Relaxed structures from a DFT study of an adlayer of acac on Rh(211)

They can include metastable forms and reference structures, such as a clean host or a free molecule. Learned potentials proposed many of the starting structures, and made any amorphous part.

A slab (C15H21O6Rh72), relaxed in rev-vdW-DF2 with the first 36 atoms held:
114
Lattice="10.4379 0 0 -2.0876 10.227 0 0 0 30" pbc="T T F"
Rh 9.394 0.852 6
Rh 7.307 2.557 6
Rh 5.219 4.261 6
Rh 3.131 5.966 6
Rh 1.044 7.67 6
Rh -1.044 9.375 6
Rh 3.479 0 6.778
Rh 1.392 1.704 6.778
Rh -0.696 3.409 6.778
Rh 7.654 5.114 6.778
Rh 5.567 6.818 6.778
Rh 3.479 8.523 6.778
Rh 5.915 0.852 7.556
Rh 3.827 2.557 7.556
Rh 1.74 4.261 7.556
Rh -0.348 5.966 7.556
Rh 8.002 7.67 7.556
Rh 5.915 9.375 7.556
Rh 0 0 8.334
Rh 8.35 1.704 8.334
Rh 6.263 3.409 8.334
Rh 4.175 5.114 8.334
Rh 2.088 6.818 8.334
Rh 0 8.523 8.334
Rh 2.436 0.852 9.112
Rh 0.348 2.557 9.112
Rh 8.698 4.261 9.112
Rh 6.611 5.966 9.112
Rh 4.523 7.67 9.112
Rh 2.436 9.375 9.112
Rh 6.959 0 9.89
Rh 4.871 1.704 9.89
Rh 2.783 3.409 9.89
Rh 0.696 5.114 9.89
Rh -1.392 6.818 9.89
Rh 6.959 8.523 9.89
Rh 9.389 0.85 10.651
Rh 7.3 2.547 10.652
Rh 5.214 4.259 10.651
Rh 3.124 5.956 10.652
Rh 1.039 7.668 10.651
Rh -1.051 9.365 10.652
Rh 1.381 1.687 11.415
Rh 9.723 3.399 11.431
Rh 7.643 5.096 11.415
Rh 5.548 6.808 11.431
Rh 3.468 8.505 11.415
Rh 1.373 10.217 11.431
Rh 5.9 0.846 12.191
Rh 3.816 2.547 12.223
Rh 1.725 4.255 12.191
Rh -0.359 5.956 12.223
Rh 7.987 7.664 12.191
Rh 5.904 9.365 12.223
Rh 8.368 1.706 13.002
Rh 6.249 3.402 12.992
Rh 4.193 5.115 13.002
Rh 2.074 6.811 12.992
Rh 0.017 8.524 13.002
Rh 8.337 10.22 12.992
Rh 2.425 0.822 13.746
Rh 8.688 4.231 13.746
Rh 4.513 7.64 13.746
Rh 0.364 2.527 13.797
Rh 6.627 5.936 13.797
Rh 2.452 9.345 13.797
Rh 6.966 0.033 14.445
Rh 2.791 3.442 14.445
Rh -1.384 6.852 14.445
Rh 4.879 1.702 14.456
Rh 0.704 5.111 14.456
Rh 6.966 8.52 14.456
O 1.505 0.607 15.58
O 7.771 4.016 15.582
O 3.592 7.423 15.579
C 0.998 1.812 15.861
C 7.263 5.222 15.863
C 3.084 8.629 15.86
H 9.406 1.107 16.055
H 5.235 4.514 16.057
H 1.055 7.923 16.053
C 2.05 2.774 16.324
C 8.314 6.185 16.325
C 4.136 9.591 16.324
O 4.916 1.384 16.469
O 0.743 4.795 16.469
O 7.004 8.204 16.469
C -0.336 1.786 16.572
H 9.655 2.785 16.648
C 5.929 5.195 16.572
H 5.481 6.193 16.648
C 1.75 8.602 16.57
H 1.303 9.601 16.648
C 5.999 0.71 16.749
C 1.826 4.12 16.749
C 8.088 7.531 16.749
H 2.906 2.27 16.79
H 9.171 5.683 16.791
H 4.992 9.087 16.79
H 7.282 2.342 17.265
H 3.109 5.752 17.265
H -1.067 9.164 17.262
H -0.163 1.389 17.593
H 6.102 4.799 17.594
H 1.922 8.204 17.591
C 6.955 1.381 17.691
C 2.783 4.791 17.691
C -1.395 8.205 17.691
H 7.827 0.753 17.911
H 3.654 4.163 17.911
H -0.524 7.577 17.914
H 6.415 1.594 18.629
H 2.243 5.004 18.629
H 8.502 8.422 18.627

A slab (C15H21O6Rh72), relaxed in rev-vdW-DF2 with the first 36 atoms held:
114
Lattice="10.4379 0 0 -2.0876 10.227 0 0 0 30" pbc="T T F"
Rh 9.394 0.852 6
Rh 7.307 2.557 6
Rh 5.219 4.261 6
Rh 3.131 5.966 6
Rh 1.044 7.67 6
Rh -1.044 9.375 6
Rh 3.479 0 6.778
Rh 1.392 1.704 6.778
Rh -0.696 3.409 6.778
Rh 7.654 5.114 6.778
Rh 5.567 6.818 6.778
Rh 3.479 8.523 6.778
Rh 5.915 0.852 7.556
Rh 3.827 2.557 7.556
Rh 1.74 4.261 7.556
Rh -0.348 5.966 7.556
Rh 8.002 7.67 7.556
Rh 5.915 9.375 7.556
Rh 0 0 8.334
Rh 8.35 1.704 8.334
Rh 6.263 3.409 8.334
Rh 4.175 5.114 8.334
Rh 2.088 6.818 8.334
Rh 0 8.523 8.334
Rh 2.436 0.852 9.112
Rh 0.348 2.557 9.112
Rh 8.698 4.261 9.112
Rh 6.611 5.966 9.112
Rh 4.523 7.67 9.112
Rh 2.436 9.375 9.112
Rh 6.959 0 9.89
Rh 4.871 1.704 9.89
Rh 2.783 3.409 9.89
Rh 0.696 5.114 9.89
Rh -1.392 6.818 9.89
Rh 6.959 8.523 9.89
Rh 9.383 0.842 10.642
Rh 1.037 7.661 10.65
Rh -1.054 9.36 10.646
Rh 7.294 2.546 10.652
Rh 5.21 4.254 10.654
Rh 3.121 5.953 10.656
Rh 1.382 1.687 11.412
Rh 9.728 3.401 11.4
Rh 7.647 5.088 11.434
Rh 5.544 6.815 11.417
Rh 3.472 8.506 11.424
Rh 1.376 10.219 11.414
Rh 5.909 0.864 12.222
Rh 3.828 2.554 12.195
Rh 1.743 4.268 12.218
Rh -0.34 5.977 12.186
Rh 8.003 7.676 12.227
Rh 5.914 9.377 12.186
Rh 0.001 0.004 12.991
Rh 8.352 1.707 13.003
Rh 6.269 3.41 13.03
Rh 4.187 5.111 13.018
Rh 2.083 6.797 13.019
Rh 0.009 8.523 12.997
Rh 0.322 2.538 13.657
Rh 8.706 4.244 13.739
Rh 6.591 5.98 13.675
Rh 2.406 9.362 13.682
Rh 2.418 0.818 13.757
Rh 4.505 7.645 13.776
Rh 4.849 1.699 14.455
Rh 2.736 3.349 14.48
Rh 0.688 5.127 14.482
Rh 8.997 6.839 14.483
Rh 6.977 8.574 14.465
Rh 4.837 10.195 14.456
O 1.941 0.448 15.797
O 9.406 4.416 15.829
O 4.339 7.321 15.902
H 6.848 4.584 16.13
C 8.768 5.528 16.242
H 9.008 1.822 16.281
O 1.276 6.072 16.259
O 4.558 2.1 16.43
C 2.189 2.745 16.448
O 6.888 9.346 16.358
C 5.845 10.181 16.392
C 3.625 3.045 16.478
H 4.837 4.814 16.492
H 1.55 8.732 16.531
C 4.479 9.66 16.455
C 1.721 1.375 16.611
C -0.992 6.743 16.634
C 0.42 6.93 16.679
H 7.295 1.984 16.762
C 7.392 5.271 16.797
C 4.345 8.225 16.758
C 8.195 1.362 16.863
H 6.82 6.201 16.913
H 5.856 0.081 16.987
H 1.575 3.49 16.966
C 4.037 4.358 17.086
H 3.197 5.061 17.117
H 8.834 7.494 17.141
C 0.981 8.176 17.298
H 0.365 0.148 17.737
H 0.197 8.828 17.692
H 7.485 4.778 17.783
C 1.007 1.026 17.887
H 8.494 1.341 17.927
H 4.422 4.176 18.107
H 1.673 7.891 18.104
H 0.414 1.877 18.247
C 4.371 7.839 18.21
H 3.971 6.83 18.369
H 5.433 7.853 18.517
H 1.768 0.807 18.657
H 3.846 8.577 18.831

A slab (C15H21O6Rh72), relaxed in rev-vdW-DF2 with the first 36 atoms held:
114
Lattice="10.4379 0 0 -2.0876 10.227 0 0 0 30" pbc="T T F"
Rh 9.394 0.852 6
Rh 7.307 2.557 6
Rh 5.219 4.261 6
Rh 3.131 5.966 6
Rh 1.044 7.67 6
Rh -1.044 9.375 6
Rh 3.479 0 6.778
Rh 1.392 1.704 6.778
Rh -0.696 3.409 6.778
Rh 7.654 5.114 6.778
Rh 5.567 6.818 6.778
Rh 3.479 8.523 6.778
Rh 5.915 0.852 7.556
Rh 3.827 2.557 7.556
Rh 1.74 4.261 7.556
Rh -0.348 5.966 7.556
Rh 8.002 7.67 7.556
Rh 5.915 9.375 7.556
Rh 0 0 8.334
Rh 8.35 1.704 8.334
Rh 6.263 3.409 8.334
Rh 4.175 5.114 8.334
Rh 2.088 6.818 8.334
Rh 0 8.523 8.334
Rh 2.436 0.852 9.112
Rh 0.348 2.557 9.112
Rh 8.698 4.261 9.112
Rh 6.611 5.966 9.112
Rh 4.523 7.67 9.112
Rh 2.436 9.375 9.112
Rh 6.959 0 9.89
Rh 4.871 1.704 9.89
Rh 2.783 3.409 9.89
Rh 0.696 5.114 9.89
Rh -1.392 6.818 9.89
Rh 6.959 8.523 9.89
Rh 9.379 0.833 10.647
Rh 5.203 4.246 10.648
Rh 1.033 7.655 10.648
Rh -1.056 9.358 10.641
Rh 7.286 2.534 10.658
Rh 3.111 5.951 10.652
Rh 1.375 1.691 11.407
Rh 9.726 3.395 11.389
Rh 7.642 5.099 11.395
Rh 5.552 6.805 11.395
Rh 3.464 8.515 11.4
Rh 1.384 10.218 11.396
Rh 3.837 2.563 12.195
Rh 1.739 4.263 12.232
Rh -0.343 5.967 12.185
Rh 8.012 7.671 12.219
Rh 5.915 9.38 12.207
Rh 5.925 0.849 12.259
Rh 8.361 1.706 13.02
Rh 6.272 3.412 12.998
Rh 4.181 5.123 13.014
Rh 2.081 6.796 13.017
Rh 0.016 8.531 12.997
Rh -2.08 10.219 12.998
Rh 2.429 0.837 13.672
Rh 0.332 2.562 13.682
Rh 8.688 4.239 13.664
Rh 6.59 5.959 13.68
Rh 4.503 7.659 13.685
Rh 2.424 9.372 13.687
Rh 6.935 8.471 14.436
Rh 4.854 1.656 14.549
Rh 2.743 3.383 14.471
Rh 9.039 6.813 14.456
Rh 4.871 10.184 14.543
Rh 0.71 5.088 14.555
O 5.722 3.29 15.765
O 1.039 6.63 15.949
H 9.818 1.289 15.957
H 0.615 9.201 16.067
C -0.116 7.186 16.234
O 3.78 1.312 16.296
C 4.868 4.052 16.301
O -0.256 4.271 16.346
O 7.079 9.05 16.344
H 8.223 2.005 16.377
H 6.259 5.694 16.374
C 6.227 10.073 16.416
C 3.472 3.711 16.469
C 8.93 1.2 16.603
C 3.052 2.335 16.627
C -1.302 6.393 16.581
H 4.546 6.134 16.702
C -0.08 8.618 16.691
H 4.615 8.721 16.733
H -1.083 9.063 16.654
C 4.842 9.794 16.682
C 9.321 5.007 16.917
C 5.324 5.371 16.856
H 2.853 4.461 16.97
H 8.349 6.932 17.113
H 1.402 1.087 17.18
H 1.116 2.84 17.439
C 1.859 2.035 17.488
H 7.717 3.763 17.607
H 2.455 9.139 17.643
C 6.147 0.368 17.663
H 9.247 1.308 17.656
H 0.283 8.65 17.734
H 5.493 5.268 17.942
O 6.412 1.517 18.004
C 8.521 4.391 18.029
C 2.967 9.802 18.351
H 2.204 1.927 18.532
H 9.162 3.722 18.619
H 8.072 5.152 18.678
H 4.341 0.252 18.834
H 3.438 9.169 19.123

A slab (C15H21O6Rh72), relaxed in rev-vdW-DF2 with the first 36 atoms held:
114
Lattice="10.4379 0 0 -2.0876 10.227 0 0 0 30" pbc="T T F"
Rh 9.394 0.852 6
Rh 7.307 2.557 6
Rh 5.219 4.261 6
Rh 3.131 5.966 6
Rh 1.044 7.67 6
Rh -1.044 9.375 6
Rh 3.479 0 6.778
Rh 1.392 1.704 6.778
Rh -0.696 3.409 6.778
Rh 7.654 5.114 6.778
Rh 5.567 6.818 6.778
Rh 3.479 8.523 6.778
Rh 5.915 0.852 7.556
Rh 3.827 2.557 7.556
Rh 1.74 4.261 7.556
Rh -0.348 5.966 7.556
Rh 8.002 7.67 7.556
Rh 5.915 9.375 7.556
Rh 0 0 8.334
Rh 8.35 1.704 8.334
Rh 6.263 3.409 8.334
Rh 4.175 5.114 8.334
Rh 2.088 6.818 8.334
Rh 0 8.523 8.334
Rh 2.436 0.852 9.112
Rh 0.348 2.557 9.112
Rh 8.698 4.261 9.112
Rh 6.611 5.966 9.112
Rh 4.523 7.67 9.112
Rh 2.436 9.375 9.112
Rh 6.959 0 9.89
Rh 4.871 1.704 9.89
Rh 2.783 3.409 9.89
Rh 0.696 5.114 9.89
Rh -1.392 6.818 9.89
Rh 6.959 8.523 9.89
Rh 9.382 0.839 10.647
Rh 1.033 7.655 10.647
Rh -1.06 9.36 10.643
Rh 7.291 2.539 10.654
Rh 5.203 4.251 10.65
Rh 3.111 5.951 10.657
Rh 1.371 1.693 11.407
Rh 9.73 3.401 11.389
Rh 7.64 5.105 11.396
Rh 5.537 6.809 11.425
Rh 3.472 8.505 11.416
Rh 1.383 10.215 11.386
Rh 5.922 0.86 12.227
Rh 3.837 2.56 12.194
Rh 1.745 4.256 12.245
Rh -0.342 5.969 12.189
Rh 8.001 7.67 12.223
Rh 5.917 9.366 12.192
Rh 8.368 1.713 13.017
Rh 6.27 3.409 13.001
Rh 4.181 5.11 13.014
Rh 2.076 6.798 13.001
Rh 0.003 8.531 12.994
Rh 8.348 10.22 13.012
Rh 2.424 0.835 13.665
Rh 0.327 2.568 13.688
Rh 8.682 4.239 13.667
Rh 6.596 5.949 13.689
Rh 2.402 9.389 13.662
Rh 4.501 7.651 13.775
Rh 6.956 8.501 14.445
Rh 4.854 1.661 14.531
Rh 2.756 3.36 14.501
Rh 9.026 6.809 14.463
Rh 4.86 10.196 14.459
Rh 0.731 5.102 14.553
O 4.026 7.423 15.848
O 5.75 3.153 15.94
O 1.005 6.702 15.912
H 0.485 9.266 16.048
C -0.168 7.221 16.206
O 3.826 1.256 16.309
H 9.379 1.32 16.255
O -0.168 4.304 16.364
O 6.76 8.919 16.421
C 5.891 9.923 16.427
C 3.024 2.269 16.543
C 3.483 3.648 16.505
C 4.904 3.913 16.491
C 4.448 9.706 16.484
C 9.127 6.377 16.592
H 1.227 1.121 16.74
H 6.212 5.602 16.677
C 3.883 8.37 16.656
C -0.175 8.65 16.679
H -1.196 9.057 16.665
H 7.748 1.815 16.785
C 8.514 1.034 16.874
H 5.978 0.267 17.002
H 2.852 4.391 17.002
C 9.403 5.016 16.951
H 8.326 6.884 17.137
C 1.755 1.924 17.273
C 5.42 5.098 17.255
H 1.09 2.789 17.366
H 4.617 5.806 17.471
H 7.879 3.756 17.735
H 0.205 8.693 17.716
H 2.515 7.2 17.828
H 8.851 0.959 17.925
C 3.127 8.104 17.927
C 8.7 4.381 18.12
H 5.85 4.743 18.206
H 2.494 8.969 18.173
H 2.021 1.543 18.275
H 9.397 3.719 18.652
H 8.283 5.128 18.807
H 3.852 7.988 18.752

A slab (C20H28O8Rh72), relaxed in rev-vdW-DF2 with the first 36 atoms held:
128
Lattice="10.4379 0 0 -2.0876 10.227 0 0 0 30" pbc="T T F"
Rh 9.394 0.852 6
Rh 7.307 2.557 6
Rh 5.219 4.261 6
Rh 3.131 5.966 6
Rh 1.044 7.67 6
Rh -1.044 9.375 6
Rh 3.479 0 6.778
Rh 1.392 1.704 6.778
Rh -0.696 3.409 6.778
Rh 7.654 5.114 6.778
Rh 5.567 6.818 6.778
Rh 3.479 8.523 6.778
Rh 5.915 0.852 7.556
Rh 3.827 2.557 7.556
Rh 1.74 4.261 7.556
Rh -0.348 5.966 7.556
Rh 8.002 7.67 7.556
Rh 5.915 9.375 7.556
Rh 0 0 8.334
Rh 8.35 1.704 8.334
Rh 6.263 3.409 8.334
Rh 4.175 5.114 8.334
Rh 2.088 6.818 8.334
Rh 0 8.523 8.334
Rh 2.436 0.852 9.112
Rh 0.348 2.557 9.112
Rh 8.698 4.261 9.112
Rh 6.611 5.966 9.112
Rh 4.523 7.67 9.112
Rh 2.436 9.375 9.112
Rh 6.959 0 9.89
Rh 4.871 1.704 9.89
Rh 2.783 3.409 9.89
Rh 0.696 5.114 9.89
Rh -1.392 6.818 9.89
Rh 6.959 8.523 9.89
Rh 9.381 0.846 10.642
Rh 7.297 2.543 10.647
Rh 5.205 4.247 10.646
Rh 3.124 5.956 10.646
Rh 1.036 7.652 10.642
Rh -1.062 9.36 10.637
Rh 1.374 1.697 11.408
Rh 9.739 3.398 11.409
Rh 7.646 5.098 11.402
Rh 5.538 6.807 11.429
Rh 3.475 8.497 11.417
Rh 1.373 10.209 11.389
Rh 5.916 0.862 12.215
Rh 3.823 2.56 12.21
Rh 1.734 4.259 12.223
Rh -0.343 5.975 12.215
Rh 7.994 7.673 12.218
Rh 5.908 9.374 12.198
Rh 8.339 1.711 12.995
Rh 6.28 3.429 13.008
Rh 4.165 5.098 13.001
Rh 2.081 6.815 12.996
Rh 0.001 8.521 12.989
Rh 8.344 10.223 12.973
Rh 2.438 0.817 13.67
Rh 8.699 4.279 13.688
Rh 6.625 5.95 13.694
Rh 2.399 9.398 13.661
Rh 0.314 2.505 13.774
Rh 4.512 7.634 13.771
Rh 6.948 8.542 14.432
Rh 4.916 1.779 14.45
Rh 2.776 3.376 14.55
Rh 0.711 5.11 14.534
Rh 9.037 6.853 14.478
Rh 4.793 10.181 14.486
H 4.408 4.833 15.435
H 2.33 0.104 15.748
H 9.343 1.297 15.763
C -0.393 2.132 15.795
O 4.437 7.666 15.866
O 2.016 5.967 16.005
H 1.907 8.461 15.966
H -1.469 9.846 15.989
C 0.985 1.784 16.052
C 4.038 8.88 16.187
C 1.376 0.351 16.271
C 9.482 3.389 16.264
C 3.778 4.397 16.251
O -0.276 4.458 16.347
O -0.741 7.435 16.29
O 5.121 2.444 16.394
O 1.871 2.657 16.387
H 7.51 4.216 16.525
O 7.054 8.906 16.459
H 7.57 2.434 16.584
C 2.599 9.008 16.631
C 4.928 9.94 16.656
H 2.293 10.056 16.746
C 2.777 5.329 16.779
C 8.1 3.352 16.856
H 7.488 6.236 16.931
C 4.372 3.3 16.98
C 6.266 9.66 17.099
H 6.499 0.509 17.199
H 1.617 0.241 17.345
C -1.213 7.286 17.499
H 2.533 8.517 17.619
C 8.046 6.63 17.785
H 8.196 3.42 17.955
H 0.525 8.358 18.131
C 2.536 5.572 18.242
H 5.622 5.741 18.196
H 9.824 0.453 18.294
H 1.895 6.453 18.341
C 4.107 2.977 18.424
C 6.754 10.2 18.415
H 3.055 2.663 18.514
H 1.978 4.712 18.648
C -0.381 7.933 18.573
H 4.751 2.139 18.717
H 3.456 5.699 18.823
H 8.133 0.685 18.856
H 4.272 3.82 19.1
C 7.443 6.551 19.087
H -0.96 8.719 19.081
H 6.897 9.354 19.11
C 6.148 5.756 19.161
H 6.388 4.717 19.442
H -0.134 7.211 19.363
H 5.507 6.175 19.95
O 7.891 7.07 20.126

A slab (C20H28O8Rh72), relaxed in rev-vdW-DF2 with the first 36 atoms held:
128
Lattice="10.4379 0 0 -2.0876 10.227 0 0 0 30" pbc="T T F"
Rh 9.394 0.852 6
Rh 7.307 2.557 6
Rh 5.219 4.261 6
Rh 3.131 5.966 6
Rh 1.044 7.67 6
Rh -1.044 9.375 6
Rh 3.479 0 6.778
Rh 1.392 1.704 6.778
Rh -0.696 3.409 6.778
Rh 7.654 5.114 6.778
Rh 5.567 6.818 6.778
Rh 3.479 8.523 6.778
Rh 5.915 0.852 7.556
Rh 3.827 2.557 7.556
Rh 1.74 4.261 7.556
Rh -0.348 5.966 7.556
Rh 8.002 7.67 7.556
Rh 5.915 9.375 7.556
Rh 0 0 8.334
Rh 8.35 1.704 8.334
Rh 6.263 3.409 8.334
Rh 4.175 5.114 8.334
Rh 2.088 6.818 8.334
Rh 0 8.523 8.334
Rh 2.436 0.852 9.112
Rh 0.348 2.557 9.112
Rh 8.698 4.261 9.112
Rh 6.611 5.966 9.112
Rh 4.523 7.67 9.112
Rh 2.436 9.375 9.112
Rh 6.959 0 9.89
Rh 4.871 1.704 9.89
Rh 2.783 3.409 9.89
Rh 0.696 5.114 9.89
Rh -1.392 6.818 9.89
Rh 6.959 8.523 9.89
Rh 7.301 2.545 10.642
Rh 5.214 4.255 10.641
Rh 3.126 5.953 10.642
Rh 1.027 7.656 10.642
Rh -1.055 9.367 10.644
Rh 9.387 0.837 10.651
Rh 1.378 1.683 11.431
Rh 9.742 3.391 11.419
Rh 7.633 5.098 11.43
Rh 5.564 6.794 11.418
Rh 3.459 8.505 11.397
Rh 1.368 10.219 11.418
Rh 5.928 0.851 12.191
Rh 3.808 2.544 12.207
Rh 1.743 4.238 12.239
Rh -0.343 5.969 12.223
Rh 7.997 7.666 12.204
Rh 5.907 9.384 12.218
Rh 8.357 1.724 12.999
Rh 6.266 3.405 13.005
Rh 4.184 5.119 12.997
Rh 2.095 6.821 12.997
Rh 0.007 8.526 12.984
Rh 8.336 10.208 12.99
Rh 8.72 4.258 13.688
Rh 4.491 7.688 13.668
Rh 2.43 9.37 13.689
Rh 2.406 0.831 13.843
Rh 0.348 2.54 13.756
Rh 6.606 5.932 13.767
Rh 4.856 1.662 14.441
Rh -1.389 6.846 14.436
Rh 6.972 0.048 14.451
Rh 2.869 3.435 14.466
Rh 0.722 5.144 14.47
Rh 6.89 8.47 14.489
H -0.952 9.825 15.332
O -0.066 2.003 15.712
H 5.921 2.815 15.779
H 0.805 8.144 15.844
C 1.69 0.399 15.889
O 6.442 5.822 15.865
H 2.306 9.127 15.875
H 3.911 6.543 15.996
C 6.029 7.001 16.233
O 1.314 5.594 16.332
C 0.703 1.326 16.449
C 1.384 8.853 16.45
O 6.991 0.492 16.469
C 5.33 2.179 16.51
O 3.406 3.556 16.46
O -1.339 7.156 16.473
H 9.543 4.279 16.642
C 6.911 8.096 16.631
C 4.587 7.092 16.674
H 4.252 8.127 16.806
C 0.648 10.118 16.791
C 6.136 1.163 17.145
C 8.243 7.804 17.13
C 4.279 2.965 17.158
H 6.388 8.89 17.174
H 1.737 8.367 17.37
C 0.721 5.356 17.474
C -0.471 4.671 17.573
H 4.534 6.579 17.654
O 3.034 0.496 17.832
C 0.428 1.469 17.918
H 9.779 1.573 18.05
H 7.927 2.97 17.963
H 7.157 4.555 17.985
H 0.886 2.41 18.265
H 2.453 6.223 18.38
H 0.833 0.653 18.518
C 8.603 8.176 18.54
C 6.024 0.745 18.583
C 4.177 3.208 18.636
C 7.822 3.888 18.561
H -0.799 8.536 18.601
C 1.437 5.928 18.668
H 5.011 0.348 18.761
H 3.431 3.992 18.807
C 9.165 4.568 18.761
H 4.68 10.19 18.782
H 7.915 8.92 18.958
H 3.847 2.294 19.146
H 5.143 3.516 19.058
H 0.895 6.807 19.051
H 8.55 7.26 19.156
H 6.184 1.581 19.273
H 7.378 3.668 19.54
H 1.452 5.214 19.502
O -0.979 5.032 19.879

A slab (C20H28O8Rh72), relaxed in rev-vdW-DF2 with the first 36 atoms held:
128
Lattice="10.4379 0 0 -2.0876 10.227 0 0 0 30" pbc="T T F"
Rh 9.394 0.852 6
Rh 7.307 2.557 6
Rh 5.219 4.261 6
Rh 3.131 5.966 6
Rh 1.044 7.67 6
Rh -1.044 9.375 6
Rh 3.479 0 6.778
Rh 1.392 1.704 6.778
Rh -0.696 3.409 6.778
Rh 7.654 5.114 6.778
Rh 5.567 6.818 6.778
Rh 3.479 8.523 6.778
Rh 5.915 0.852 7.556
Rh 3.827 2.557 7.556
Rh 1.74 4.261 7.556
Rh -0.348 5.966 7.556
Rh 8.002 7.67 7.556
Rh 5.915 9.375 7.556
Rh 0 0 8.334
Rh 8.35 1.704 8.334
Rh 6.263 3.409 8.334
Rh 4.175 5.114 8.334
Rh 2.088 6.818 8.334
Rh 0 8.523 8.334
Rh 2.436 0.852 9.112
Rh 0.348 2.557 9.112
Rh 8.698 4.261 9.112
Rh 6.611 5.966 9.112
Rh 4.523 7.67 9.112
Rh 2.436 9.375 9.112
Rh 6.959 0 9.89
Rh 4.871 1.704 9.89
Rh 2.783 3.409 9.89
Rh 0.696 5.114 9.89
Rh -1.392 6.818 9.89
Rh 6.959 8.523 9.89
Rh 7.304 2.544 10.645
Rh 5.216 4.256 10.641
Rh 3.132 5.958 10.636
Rh 1.027 7.655 10.637
Rh -1.055 9.366 10.644
Rh 9.385 0.837 10.654
Rh 1.376 1.693 11.429
Rh 7.633 5.098 11.428
Rh 5.562 6.796 11.417
Rh 3.462 8.502 11.395
Rh 1.374 10.218 11.401
Rh -0.683 3.375 11.455
Rh 5.926 0.853 12.186
Rh 3.812 2.558 12.199
Rh 1.752 4.274 12.216
Rh -0.352 5.971 12.217
Rh 7.989 7.668 12.203
Rh 5.899 9.384 12.223
Rh 8.358 1.717 13.026
Rh 6.271 3.401 13.004
Rh 4.172 5.098 13.006
Rh 2.091 6.829 12.997
Rh 0.007 8.524 12.983
Rh 8.328 10.207 12.986
Rh 8.713 4.256 13.696
Rh 4.48 7.675 13.669
Rh 2.421 9.366 13.68
Rh 2.419 0.791 13.756
Rh 0.35 2.555 13.823
Rh 6.606 5.925 13.761
Rh 4.843 1.667 14.435
Rh 9.037 6.851 14.438
Rh 6.935 0.026 14.453
Rh 2.87 3.45 14.5
Rh 0.724 5.224 14.47
Rh 6.878 8.468 14.482
H -1.088 9.699 15.508
C 1.552 0.415 15.659
H 6.086 2.749 15.713
O 1.092 2.774 15.832
C 0.625 1.555 15.859
O 6.436 5.774 15.86
H 3.884 6.464 15.926
H 2.186 9.349 16.08
C 5.994 6.94 16.225
H 9.301 0.41 16.292
O 3.758 3.923 16.329
O 1.288 5.725 16.329
H 0.743 8.337 16.271
H 9.081 2.179 16.429
O 6.824 0.346 16.503
C 5.407 2.24 16.464
O -1.374 7.191 16.471
C 9.778 1.349 16.597
C 4.537 7.031 16.61
C 6.838 8.048 16.64
C 2.561 0.23 16.741
H 9.52 4.418 16.722
H 4.194 8.068 16.712
C 1.287 9.183 16.713
C 6.025 1.124 17.131
C 4.489 3.206 17.065
C 8.196 7.853 17.105
H 6.282 8.816 17.187
C 0.74 5.477 17.491
C -0.443 4.78 17.639
H 4.449 6.537 17.596
O 2.688 1.042 17.661
H 10.028 1.305 17.675
H 1.63 8.93 17.725
H 7.309 4.438 17.918
H 2.4 6.551 18.303
H 8.029 2.925 18.499
C 4.366 3.477 18.535
C 8.587 8.384 18.454
H -0.794 8.675 18.478
C 5.765 0.74 18.56
C 7.894 3.993 18.741
H 3.985 4.497 18.667
C 1.484 6.067 18.658
H 4.063 9.955 18.734
H 4.689 0.776 18.78
H 7.953 9.226 18.762
H 3.615 2.786 18.949
C 9.251 4.671 18.868
H 5.307 3.351 19.077
H 6.278 1.431 19.246
H 0.849 6.795 19.185
H 8.458 7.569 19.19
H 1.714 5.293 19.404
H 7.357 4.087 19.693
O -0.823 5.111 19.972
